Relaxed crystal structures

ScPd4P2 (P42/mnm), relaxed in r2SCAN:
{"group": "P4_2/mnm", "cell": {"a": 7.923, "c": 3.45}, "sites": [["Sc", "2a", 0, 0, 0], ["Pd", "8i", 0.1999, 0.5566, 0], ["P", "4f", 0.2688, 0.2688, 0]]}

ScRu4P2 (P42/mnm), relaxed in r2SCAN:
{"group": "P4_2/mnm", "cell": {"a": 7.354, "c": 3.721}, "sites": [["Sc", "2a", 0, 0, 0], ["Ru", "8i", 0.17, 0.569, 0], ["P", "4f", 0.2706, 0.2706, 0]]}

ScRh4Si2 (P42/mnm), relaxed in PBEsol:
{"group": "P4_2/mnm", "cell": {"a": 7.455, "c": 3.691}, "sites": [["Sc", "2a", 0, 0, 0], ["Rh", "8i", 0.1738, 0.57, 0], ["Si", "4f", 0.2678, 0.2678, 0]]}

ScCu4As2 (P42/mnm), relaxed in r2SCAN:
{"group": "P4_2/mnm", "cell": {"a": 7.258, "c": 3.842}, "sites": [["Sc", "2a", 0, 0, 0], ["Cu", "8i", 0.1549, 0.5909, 0], ["As", "4f", 0.2943, 0.2943, 0]]}

ScNi4Sb2 (P42/mnm), relaxed in PBEsol:
{"group": "P4_2/mnm", "cell": {"a": 7.175, "c": 4.069}, "sites": [["Sc", "2a", 0, 0, 0], ["Ni", "8i", 0.131, 0.6056, 0], ["Sb", "4f", 0.2876, 0.2876, 0]]}

YRe4Si2 (P42/mnm), no spin, relaxed in r2SCAN:
{"group": "P4_2/mnm", "cell": {"a": 7.358, "c": 4.122}, "sites": [["Y", "2a", 0, 0, 0], ["Re", "8i", 0.1578, 0.594, 0], ["Si", "4f", 0.2908, 0.2908, 0]]}

ScRu4Ge2 (P42/mnm), relaxed in PBEsol:
{"group": "P4_2/mnm", "cell": {"a": 7.407, "c": 3.897}, "sites": [["Sc", "2a", 0, 0, 0], ["Ru", "8i", 0.1533, 0.5849, 0], ["Ge", "4f", 0.2888, 0.2888, 0]]}

ScTc4Ge2 (P42/mnm), relaxed in r2SCAN:
{"group": "P4_2/mnm", "cell": {"a": 7.206, "c": 4.248}, "sites": [["Sc", "2a", 0, 0, 0], ["Tc", "8i", 0.1471, 0.6037, 0], ["Ge", "4f", 0.2967, 0.2967, 0]]}

ScRe4Ge2 (P42/mnm), relaxed in r2SCAN:
{"group": "P4_2/mnm", "cell": {"a": 7.304, "c": 4.208}, "sites": [["Sc", "2a", 0, 0, 0], ["Re", "8i", 0.1508, 0.6008, 0], ["Ge", "4f", 0.2986, 0.2986, 0]]}

ScTc4As2 (P42/mnm), relaxed in r2SCAN:
{"group": "P4_2/mnm", "cell": {"a": 7.391, "c": 4.047}, "sites": [["Sc", "2a", 0, 0, 0], ["Tc", "8i", 0.1529, 0.5894, 0], ["As", "4f", 0.2948, 0.2948, 0]]}

ScTc4Ge2 (P42/mnm), relaxed in PBEsol:
{"group": "P4_2/mnm", "cell": {"a": 7.183, "c": 4.21}, "sites": [["Sc", "2a", 0, 0, 0], ["Tc", "8i", 0.146, 0.6034, 0], ["Ge", "4f", 0.2983, 0.2983, 0]]}

ScOs4Si2 (P42/mnm), relaxed in r2SCAN:
{"group": "P4_2/mnm", "cell": {"a": 7.384, "c": 3.872}, "sites": [["Sc", "2a", 0, 0, 0], ["Os", "8i", 0.1621, 0.5811, 0], ["Si", "4f", 0.2847, 0.2847, 0]]}
